Relaxed surfaces of Ca2CrO4 (Pnma)

Miller indices refer to the conventional cell with roughly a = 11.4 Å, b = 6.8 Å, c = 5.2 Å. A slab's termination, or an adsorbate's site, needn't be the most stable one. Unless it was free, the lattice is the bulk crystal's, which may come from another functional.

A (100) slab with H added as an adsorbate (8 Ca, 4 Cr, 1 H and 16 O atoms, net moment 9 μB), relaxed in r2SCAN+U with the first 9 atoms held:
29
Lattice="5.2918 0 0 0 6.7541 0 0 0 25.6328" pbc="T T F"
Ca 2.769 1.69 6.615
O 3.752 3.568 6.959
O 3.752 6.566 6.959
Cr 3.051 5.067 7.618
O 1.342 5.067 7.887
O 1.432 1.689 8.275
Ca 5.291 3.412 8.77
Ca 5.291 6.721 8.771
O 3.829 5.067 9.264
O 4.015 1.69 9.801
Cr 2.265 1.69 9.907
O 1.457 0.303 10.641
O 1.456 3.076 10.64
Ca 2.585 5.066 11.178
Ca 5.252 1.69 11.962
O 4.077 3.668 12.523
O 4.077 6.465 12.524
Cr 4.88 5.067 13.249
O 1.345 5.068 13.317
O 1.123 1.691 13.907
Ca 2.568 0.01 14.368
Ca 2.567 3.371 14.369
O 4.081 5.066 14.88
O 3.73 1.69 15.627
Cr 0.471 1.69 15.667
O 1.22 0.129 16.27
O 1.222 3.251 16.273
H 3.113 1.695 16.372
Ca 0.133 5.067 16.58

A (100) slab with H added as an adsorbate (8 Ca, 4 Cr, 1 H and 16 O atoms, net moment 9 μB), relaxed in r2SCAN+U with the first 9 atoms held:
29
Lattice="5.2918 0 0 0 6.7541 0 0 0 25.6328" pbc="T T F"
Ca 2.769 1.69 6.615
O 3.752 3.568 6.959
O 3.752 6.566 6.959
Cr 3.051 5.067 7.618
O 1.342 5.067 7.887
O 1.432 1.689 8.275
Ca 5.291 3.412 8.77
Ca 5.291 6.721 8.771
O 3.829 5.067 9.264
O 4.014 1.696 9.795
Cr 2.265 1.69 9.907
O 1.467 0.305 10.649
O 1.454 3.08 10.637
Ca 2.592 5.055 11.174
Ca 5.245 1.709 11.963
O 4.115 6.45 12.448
O 4.087 3.682 12.52
Cr 4.904 5.072 13.224
O 1.365 5.093 13.378
O 1.127 1.696 13.887
Ca 2.668 0.101 14.245
Ca 2.613 3.38 14.444
O 4.122 5.145 14.869
O 3.84 1.714 15.309
Cr 0.308 1.782 15.548
O 1.145 3.244 16.298
O 1.526 0.212 16.425
Ca 0.251 5.128 16.491
H 2.264 0.722 16.782

A (100) slab (8 Ca, 4 Cr and 16 O atoms, net moment 8 μB), relaxed in r2SCAN+U with the first 9 atoms held:
28
Lattice="5.2918 0 0 0 6.7541 0 0 0 25.6328" pbc="T T F"
Ca 2.769 1.69 6.615
O 3.752 3.568 6.959
O 3.752 6.566 6.959
Cr 3.051 5.067 7.618
O 1.342 5.067 7.887
O 1.432 1.689 8.275
Ca 5.291 3.412 8.77
Ca 5.291 6.721 8.771
O 3.829 5.067 9.264
O 4.015 1.69 9.802
Cr 2.263 1.69 9.908
O 1.458 0.304 10.644
O 1.458 3.077 10.643
Ca 2.593 5.067 11.178
Ca 5.239 1.69 11.961
O 4.103 3.681 12.497
O 4.103 6.454 12.497
Cr 4.909 5.067 13.233
O 1.368 5.067 13.34
O 1.181 1.69 13.878
Ca 2.645 0.036 14.37
Ca 2.645 3.344 14.37
O 4.077 5.067 14.866
O 3.987 1.69 15.257
Cr 0.404 1.69 15.525
O 1.107 0.192 16.183
O 1.105 3.189 16.182
Ca 0.123 5.068 16.527
